Relaxed point defects in ZnGeTeO6 (P42nm)

Each is one defect in a periodic cell, named by the atoms that it adds and removes. Nearby atoms may have rearranged, and its site needn't be the most stable one. Unless it was free, the lattice is the bulk crystal's, which may come from another functional.

Ge in place of one O atom (Ge11O59Te10Zn10, charge +5, atomic moments summing to 0.8 μB), loosely relaxed in r2SCAN:
90
Lattice="4.5714 0 -8.9619 9.1428 4.5714 0 4.5714 -9.1428 0" pbc="T T T"
O 12.222 3.158 -8.96
Te 11.603 -6.909 -7.572
Te 6.874 -2.289 -7.513
Te 11.536 -2.247 -7.525
Te 15.832 -2.236 -7.55
Te 11.333 2.203 -7.529
O 14.53 -5.597 -7.412
O 8.277 -3.636 -7.448
O 12.915 -3.595 -7.393
O 10.06 -1.014 -7.413
O 5.526 -0.873 -7.367
O 14.553 -0.9 -7.416
O 8.269 0.834 -7.395
O 12.818 0.994 -7.413
O 9.88 -5.662 -7.179
O 8.555 -8.083 -7.139
O 7.638 -5.89 -6.06
O 12.321 -5.888 -6.089
O 15.183 -3.328 -6.132
O 5.946 -3.21 -6.106
O 10.702 -3.217 -6.074
O 7.814 -1.417 -6.085
O 12.36 -1.279 -6.098
O 10.494 1.252 -6.104
O 12.137 3.178 -6.064
Ge 13.739 -4.591 -6.009
Ge 9.235 -4.174 -6.026
Ge 4.443 -0.453 -5.987
Ge 9.211 -0.12 -5.993
Ge 13.661 0.08 -6.004
Ge 9.153 -6.847 -5.848
O 8.503 -8.164 -4.679
O 9.915 -5.597 -4.679
O 8.326 0.764 -4.55
Zn 6.565 -6.86 -4.486
O 5.357 -5.37 -4.54
O 8.394 -3.691 -4.498
O 12.965 -3.674 -4.522
Zn 6.872 -2.317 -4.484
Zn 11.561 -2.227 -4.48
O 5.404 -0.899 -4.513
O 10.008 -0.931 -4.496
O 12.881 0.932 -4.505
Zn 11.303 2.176 -4.463
O 9.938 3.654 -4.515
Zn 7.205 2.325 -4.437
O 7.76 -5.939 -3.013
Te 13.74 -4.571 -2.991
Te 4.568 -4.523 -2.991
O 10.587 -3.323 -2.969
O 3.19 -1.274 -2.976
Te 9.164 -0.069 -2.985
O 6.007 1.357 -3.01
O 6.033 -7.856 -2.933
O 12.306 -5.857 -2.882
Te 9.15 -4.605 -2.95
O 5.999 -3.239 -2.924
O 7.762 -1.381 -2.925
O 12.344 -1.32 -2.9
Te 4.635 0.003 -2.941
O 10.541 1.296 -2.888
Ge 6.872 -6.847 -1.595
O 10.035 -5.593 -1.599
O 5.496 -5.526 -1.618
O 8.258 -3.651 -1.594
O 3.693 -3.571 -1.584
O 12.865 -3.596 -1.587
Ge 2.297 -2.271 -1.551
Ge 11.463 -2.311 -1.575
O 5.519 -0.975 -1.595
O 10.064 -1.023 -1.583
O 3.722 0.998 -1.604
O 8.239 0.951 -1.638
O 10.052 3.599 -1.603
Ge 6.887 -2.322 -1.538
Ge 6.876 2.268 -1.54
O 6.064 -7.72 -0.087
O 7.699 -5.953 -0.077
O 10.661 -3.24 -0.066
O 7.734 -1.412 -0.087
O 6.01 1.365 -0.097
O 3.127 -6.024 -0.002
Zn 4.598 -4.596 -0.042
Zn 9.167 -4.574 -0.008
O 6.1 -3.203 -0.005
O 3.1 -1.396 -0.049
Zn 4.612 -0.098 -0.017
Zn 0.029 -0.016 -0.026
Zn 9.12 0.078 -0.045
O 10.611 1.428 -0.041

Ge in place of one Zn atom (Ge11O60Te10Zn9, charge +2), loosely relaxed in r2SCAN:
90
Lattice="4.5714 0 -8.9619 9.1428 4.5714 0 4.5714 -9.1428 0" pbc="T T T"
O 8.274 -8.271 -7.526
Te 11.429 -6.874 -7.459
Te 6.892 -2.317 -7.498
Te 11.431 -2.283 -7.486
Te 15.972 -2.252 -7.507
O 5.441 -0.873 -7.523
Te 11.434 2.303 -7.456
O 10.072 -5.513 -7.408
O 14.636 -5.486 -7.419
O 8.234 -3.681 -7.396
O 12.807 -3.656 -7.403
O 10.056 -0.911 -7.4
O 14.631 -0.887 -7.401
O 8.227 0.918 -7.421
O 12.794 0.945 -7.404
O 7.829 -5.981 -6.117
O 12.366 -5.932 -6.083
O 5.895 -3.161 -6.107
O 10.506 -3.218 -6.088
O 15.122 -3.244 -6.114
O 7.738 -1.324 -6.107
O 12.363 -1.349 -6.09
O 5.917 1.328 -6.083
O 10.496 1.371 -6.08
O 12.367 3.242 -6.076
Ge 9.169 -4.581 -6.013
Ge 13.717 -4.57 -6.027
Ge 4.572 -0.003 -5.995
Ge 9.145 0.005 -6.018
Ge 13.7 0.013 -6.013
O 8.293 -8.295 -4.527
Zn 11.426 -6.857 -4.492
Zn 6.869 -6.843 -4.513
O 5.432 -5.415 -4.539
O 10.003 -5.421 -4.519
O 8.309 -3.73 -4.53
O 12.879 -3.707 -4.519
Zn 6.863 -2.297 -4.494
Zn 11.42 -2.265 -4.498
O 5.406 -0.861 -4.523
O 9.984 -0.831 -4.517
O 12.862 0.837 -4.509
O 8.29 0.859 -4.531
Zn 11.435 2.273 -4.477
O 9.997 3.724 -4.517
Te 4.592 -4.59 -3.007
Te 9.153 -4.571 -3.004
Te 13.72 -4.566 -3.024
Te 4.566 0.001 -2.998
Te 9.124 0.019 -3.007
O 5.94 -7.792 -2.929
O 7.787 -5.946 -2.932
O 12.359 -5.913 -2.92
O 5.944 -3.212 -2.919
O 10.564 -3.226 -2.904
O 7.773 -1.361 -2.922
O 12.382 -1.42 -2.905
O 3.156 -1.341 -2.896
O 5.933 1.373 -2.928
O 10.477 1.423 -2.897
Ge 6.867 -6.865 -1.565
O 5.516 -5.528 -1.604
O 10.08 -5.502 -1.593
O 3.65 -3.67 -1.609
O 8.224 -3.642 -1.607
O 5.497 -0.929 -1.607
O 10.068 -0.898 -1.61
O 3.64 0.934 -1.592
O 8.2 0.959 -1.603
Ge 6.854 2.298 -1.56
O 12.839 -3.683 -1.478
Ge 2.326 -2.326 -1.52
Ge 6.86 -2.285 -1.537
Ge 11.39 -2.24 -1.528
O 10.029 3.69 -1.477
O 5.94 -7.786 -0.036
O 7.654 -6.069 -0.046
O 3.131 -5.999 -0.049
Zn 4.604 -4.579 -0.016
Zn 9.11 -4.579 -0.02
Ge 13.717 -4.57 -0.017
O 6.018 -3.134 -0.042
O 10.57 -3.12 -0.048
O 3.15 -1.45 -0.043
O 7.703 -1.434 -0.042
Zn 4.611 0.005 -0.018
Zn 9.114 0.015 -0.017
O 10.589 1.431 -0.041
O 6.066 1.499 -0.043
O 7.781 3.217 -0.035

Ge in place of one Te atom (Ge11O60Te9Zn10, charge -2), loosely relaxed in r2SCAN:
90
Lattice="4.5714 0 -8.9619 9.1428 4.5714 0 4.5714 -9.1428 0" pbc="T T T"
Zn 13.703 4.562 -8.946
Te 11.43 -6.859 -7.475
Te 6.855 -2.275 -7.491
Te 11.425 -2.276 -7.49
Te 16.007 -2.299 -7.474
Te 11.425 2.282 -7.486
O 8.223 -8.231 -7.378
O 10.059 -5.483 -7.391
O 14.617 -5.493 -7.401
O 8.227 -3.651 -7.41
O 12.784 -3.658 -7.396
O 5.481 -0.924 -7.381
O 10.07 -0.903 -7.418
O 14.635 -0.926 -7.41
O 8.239 0.927 -7.414
O 12.807 0.915 -7.4
O 7.778 -5.912 -6.086
O 12.347 -5.927 -6.067
O 5.943 -3.235 -6.095
O 10.492 -3.203 -6.088
O 15.05 -3.216 -6.088
O 7.805 -1.355 -6.099
O 12.366 -1.358 -6.087
O 5.933 1.359 -6.09
O 10.512 1.357 -6.074
O 12.348 3.211 -6.098
Ge 9.13 -4.555 -6.011
Ge 13.704 -4.583 -6.008
Ge 9.152 0.011 -6.032
Ge 13.731 -0.011 -6.012
Ge 4.575 -0.004 -5.916
O 8.307 -8.306 -4.5
Zn 6.918 -6.929 -4.48
O 5.435 -5.452 -4.528
O 9.973 -5.388 -4.519
O 8.281 -3.69 -4.527
O 12.86 -3.728 -4.518
Zn 11.432 -2.285 -4.496
Zn 6.804 -2.215 -4.491
O 5.408 -0.842 -4.498
O 9.998 -0.844 -4.532
O 12.885 0.821 -4.521
O 8.307 0.852 -4.535
Zn 6.782 2.233 -4.461
Zn 11.506 2.34 -4.465
O 9.978 3.719 -4.521
Te 4.604 -4.594 -2.999
Te 13.707 -4.584 -2.991
Te 9.11 -4.549 -2.996
Ge 4.571 0.001 -3.003
Te 9.151 0.013 -3.009
O 5.899 -7.77 -2.923
O 7.744 -5.899 -2.923
O 12.336 -5.931 -2.927
O 5.968 -3.241 -2.929
O 10.503 -3.193 -2.924
O 3.206 -1.363 -2.9
O 7.815 -1.371 -2.929
O 12.357 -1.381 -2.923
O 5.934 1.366 -2.899
O 10.52 1.362 -2.933
O 5.512 -5.538 -1.597
O 10.056 -5.472 -1.603
O 3.657 -3.672 -1.604
O 8.202 -3.601 -1.597
O 12.768 -3.645 -1.591
Ge 2.335 -2.249 -1.568
O 5.503 -0.931 -1.628
O 10.091 -0.926 -1.605
O 3.638 0.936 -1.628
O 8.233 0.937 -1.602
Ge 6.807 2.251 -1.564
O 10.052 3.636 -1.586
Ge 6.911 -6.925 -1.536
Ge 11.428 -2.287 -1.534
Ge 6.8 -2.215 -1.547
Zn 4.565 0.006 -0.109
O 10.603 1.446 -0.057
O 7.682 3.126 -0.053
O 6.004 -7.705 -0.021
O 3.135 -6.018 -0.033
O 7.693 -6.002 -0.026
Zn 4.589 -4.584 -0.017
Zn 9.123 -4.562 -0.019
O 6.015 -3.131 -0.034
O 10.578 -3.132 -0.034
O 3.141 -1.433 -0.031
O 7.715 -1.435 -0.031
Zn 9.156 0.015 -0.02
O 6.004 1.431 -0.027

Ge in place of one Te atom (Ge11O60Te9Zn10, charge -1, atomic moments summing to 0.9 μB), loosely relaxed in r2SCAN:
90
Lattice="4.5714 0 -8.9619 9.1428 4.5714 0 4.5714 -9.1428 0" pbc="T T T"
Zn 13.709 4.567 -8.952
Te 11.433 -6.859 -7.476
Te 6.855 -2.278 -7.482
Te 11.422 -2.279 -7.491
Te 16.006 -2.295 -7.475
Te 11.425 2.282 -7.478
O 8.229 -8.226 -7.383
O 10.058 -5.489 -7.396
O 14.621 -5.494 -7.403
O 8.225 -3.653 -7.41
O 12.785 -3.657 -7.402
O 5.482 -0.923 -7.384
O 10.062 -0.906 -7.419
O 14.631 -0.927 -7.41
O 8.237 0.923 -7.415
O 12.805 0.919 -7.399
O 7.779 -5.915 -6.084
O 12.351 -5.926 -6.071
O 5.937 -3.232 -6.089
O 10.492 -3.207 -6.089
O 15.055 -3.219 -6.089
O 7.799 -1.354 -6.091
O 12.36 -1.356 -6.09
O 5.935 1.356 -6.083
O 10.509 1.355 -6.072
O 12.349 3.215 -6.086
Ge 9.132 -4.559 -6.013
Ge 13.708 -4.581 -6.012
Ge 9.149 0.009 -6.029
Ge 13.726 -0.01 -6.014
Ge 4.572 -0.001 -5.938
O 8.307 -8.304 -4.497
Zn 6.902 -6.913 -4.487
O 5.428 -5.447 -4.528
O 9.975 -5.399 -4.518
O 8.284 -3.697 -4.527
O 12.862 -3.727 -4.522
Zn 11.431 -2.285 -4.497
Zn 6.811 -2.227 -4.493
O 5.401 -0.842 -4.497
O 9.995 -0.845 -4.53
O 12.883 0.829 -4.517
O 8.302 0.851 -4.527
Zn 6.802 2.249 -4.468
Zn 11.492 2.329 -4.467
O 9.985 3.721 -4.517
Te 4.599 -4.594 -3.002
Te 13.706 -4.576 -2.997
Te 9.116 -4.549 -3.002
Ge 4.574 0.006 -3.018
Te 9.152 0.006 -3.01
O 5.912 -7.771 -2.921
O 7.751 -5.908 -2.922
O 12.339 -5.934 -2.922
O 5.962 -3.233 -2.926
O 10.508 -3.199 -2.923
O 3.216 -1.356 -2.881
O 7.802 -1.37 -2.926
O 12.352 -1.376 -2.921
O 5.934 1.36 -2.887
O 10.519 1.366 -2.926
O 5.508 -5.528 -1.596
O 10.056 -5.49 -1.61
O 3.659 -3.651 -1.609
O 8.207 -3.611 -1.598
O 12.774 -3.645 -1.594
O 5.502 -0.926 -1.646
O 10.084 -0.927 -1.604
O 3.647 0.936 -1.643
O 8.221 0.933 -1.608
O 10.068 3.642 -1.597
Ge 6.895 -6.903 -1.538
Ge 2.309 -2.272 -1.543
Ge 11.428 -2.287 -1.534
Ge 6.819 -2.24 -1.545
Ge 6.833 2.273 -1.542
Zn 4.567 0.002 -0.095
O 6.015 -7.711 -0.029
O 3.131 -6.014 -0.036
O 7.702 -6.009 -0.033
Zn 4.584 -4.584 -0.015
Zn 9.13 -4.563 -0.018
O 6.005 -3.127 -0.041
O 10.584 -3.136 -0.037
O 3.136 -1.436 -0.034
O 7.703 -1.429 -0.038
Zn 9.147 0.009 -0.017
O 6.01 1.433 -0.031
O 10.592 1.441 -0.046
O 7.691 3.132 -0.042
